Relaxed crystal structures

Fe7Pd (Im-3m), relaxed in r2SCAN:
{"group": "Im-3m", "cell": {"a": 5.817}, "sites": [["Pd", "2a", 0, 0, 0], ["Fe", "6b", 0, 0.5, 0.5], ["Fe", "8c", 0.25, 0.25, 0.25]]}
